Relaxed surfaces of PTe23Mg2Sn10In12 (Imm2)

Miller indices refer to the conventional cell with roughly a = 8.8 Å, b = 12.4 Å, c = 26.3 Å. A slab's termination, or an adsorbate's site, needn't be the most stable one. Unless it was free, the lattice is the bulk crystal's, which may come from another functional.

A (103) slab with H added as an adsorbate (1 H, 24 In, 4 Mg, 2 P, 20 Sn and 46 Te atoms), relaxed in RPBE with the first 49 atoms held:
97
Lattice="12.6971 0 0 -6.3485 19.1655 0 0 0 24.3509" pbc="T T F"
Te -3.167 12.834 6.13
Te 3.167 12.834 6.13
Te 6.349 16.326 6.085
Te 0 3.069 6.207
Te 0 16.325 6.233
Te 3.174 6.406 6.338
Te 9.523 6.406 6.338
Te 0 9.582 6.282
Te 6.349 9.626 6.325
In 0 13.049 6.311
Te 3.315 0.056 6.353
Te 9.382 0.056 6.353
In 6.349 12.933 6.366
Sn -3.152 16.192 6.436
Sn 3.152 16.192 6.436
Te 6.349 3.104 6.469
Sn 3.215 3.339 6.47
Sn 9.482 3.339 6.47
Sn 0 6.54 6.475
Sn 6.349 6.481 6.539
Sn -3.175 9.778 6.464
Sn 3.175 9.778 6.464
In 0 0.121 6.562
Mg 6.349 0.139 6.802
P 6.349 0.187 9.404
In -3.175 12.921 9.447
Te 0 12.937 9.431
In 3.175 12.921 9.447
Te 6.349 12.929 9.439
In 6.349 16.133 9.429
In 0 16.448 9.424
Te 0 0.082 9.508
In 3.478 0.123 9.468
In 9.219 0.123 9.468
Mg 6.349 2.903 9.477
In 0 3.263 9.482
Te 3.366 3.276 9.489
Te 9.331 3.276 9.489
Te 6.349 6.436 9.542
Te 0 6.473 9.506
In 3.18 6.481 9.498
In 9.517 6.481 9.498
Sn 6.349 9.575 9.495
Te -3.175 9.686 9.494
Te 3.175 9.686 9.494
Sn 0 9.794 9.455
Te -3.175 16.124 9.475
Te 3.175 16.124 9.475
In 6.349 0.149 12.308
Mg 6.302 6.504 12.444
Te 3.151 0.06 12.668
Te 6.315 3.488 12.652
Te 9.485 0.129 12.8
Te -0.055 3.324 12.776
Te 3.391 6.455 12.842
Te 9.219 6.503 12.833
Te 6.338 9.468 12.794
Te 3.176 12.864 12.821
In -0.04 0.22 12.945
Te -3.177 12.837 12.871
Te 6.332 16.029 12.889
Te -0.011 16.076 12.888
Sn 3.115 3.296 12.964
Sn 9.48 3.359 13.047
Te -0.02 9.709 12.983
Sn 0.046 12.843 13.012
Sn 6.389 12.917 12.98
Sn -3.154 16.014 13.063
Sn 3.171 16.121 13.121
Sn 3.229 9.754 13.154
In 0.076 6.529 13.273
Sn -3.169 9.672 13.252
In 3.259 0.135 15.645
In 6.23 3.079 15.612
In 8.444 6.447 15.648
Mg 6.402 10.047 15.608
In 3.418 6.653 15.76
Sn 0.081 16.095 15.849
In -0.008 3.376 15.91
Sn 6.403 16.227 15.869
In 9.504 0.25 16.03
Te 3.184 3.089 16.012
In -3.097 12.959 16.046
In 3.255 12.973 15.989
Te 0.202 0.081 16.087
Te 6.43 12.832 16.147
Te -3.176 16.235 16.084
Te 3.168 16.215 16.121
Te 9.309 3.673 16.172
P 5.915 5.688 16.153
Te 3.668 9.534 16.243
In 0.106 9.61 16.242
Te 0.089 12.997 16.178
Te 6.214 0.258 16.297
Te 9.03 9.182 16.361
Te 0.684 6.367 16.521
H 6.044 5.684 17.579

A (103) slab (24 In, 4 Mg, 2 P, 20 Sn and 46 Te atoms), relaxed in RPBE with the first 49 atoms held:
96
Lattice="12.6971 0 0 -6.3485 19.1655 0 0 0 24.3509" pbc="T T F"
Te -3.167 12.834 6.13
Te 3.167 12.834 6.13
Te 6.349 16.326 6.085
Te 0 3.069 6.207
Te 0 16.325 6.233
Te 3.174 6.406 6.338
Te 9.523 6.406 6.338
Te 0 9.582 6.282
Te 6.349 9.626 6.325
In 0 13.049 6.311
Te 3.315 0.056 6.353
Te 9.382 0.056 6.353
In 6.349 12.933 6.366
Sn -3.152 16.192 6.436
Sn 3.152 16.192 6.436
Te 6.349 3.104 6.469
Sn 3.215 3.339 6.47
Sn 9.482 3.339 6.47
Sn 0 6.54 6.475
Sn 6.349 6.481 6.539
Sn -3.175 9.778 6.464
Sn 3.175 9.778 6.464
In 0 0.121 6.562
Mg 6.349 0.139 6.802
P 6.349 0.187 9.404
In -3.175 12.921 9.447
Te 0 12.937 9.431
In 3.175 12.921 9.447
Te 6.349 12.929 9.439
In 6.349 16.133 9.429
In 0 16.448 9.424
Te 0 0.082 9.508
In 3.478 0.123 9.468
In 9.219 0.123 9.468
Mg 6.349 2.903 9.477
In 0 3.263 9.482
Te 3.366 3.276 9.489
Te 9.331 3.276 9.489
Te 6.349 6.436 9.542
Te 0 6.473 9.506
In 3.18 6.481 9.498
In 9.517 6.481 9.498
Sn 6.349 9.575 9.495
Te -3.175 9.686 9.494
Te 3.175 9.686 9.494
Sn 0 9.794 9.455
Te -3.175 16.124 9.475
Te 3.175 16.124 9.475
In 6.349 0.149 12.308
Mg 6.301 6.478 12.47
Te 3.161 0.052 12.647
Te 6.327 3.466 12.643
Te -0.042 3.373 12.735
Te 9.48 0.138 12.781
Te 3.392 6.441 12.822
Te 9.217 6.501 12.834
Te 6.333 9.464 12.788
Te 3.174 12.854 12.819
In -0.035 0.256 12.934
Sn 3.134 3.304 12.936
Te -3.18 12.829 12.891
Te 6.336 16.044 12.894
Te -0.006 16.061 12.891
Te -0.027 9.684 12.996
Sn 0.055 12.839 13.028
Sn 6.395 12.929 13.004
Sn 9.464 3.389 13.051
Sn -3.154 16.015 13.068
Sn 3.175 16.138 13.123
Sn 3.243 9.737 13.161
In 0.139 6.546 13.335
Sn -3.182 9.644 13.26
In 3.275 0.17 15.618
In 8.184 6.432 15.627
Mg 6.41 10.078 15.609
In 6.237 3.239 15.668
In 0.007 3.44 15.83
In 3.676 6.573 15.769
Sn 0.082 16.1 15.855
Sn 6.387 16.274 15.872
In 9.499 0.283 16.025
Te 3.138 3.098 15.961
In 3.268 12.987 15.985
Te 0.197 0.144 16.063
Te 9.378 3.722 16.106
In -3.101 12.988 16.061
Te 3.179 16.222 16.114
Te -3.167 16.287 16.082
Te 6.221 0.379 16.217
Te 3.683 9.506 16.205
Te 6.427 12.864 16.16
Te 0.106 13.015 16.177
Te 9.019 9.133 16.312
In 0.126 9.587 16.261
Te 0.849 6.364 16.468
P 5.953 5.622 16.651
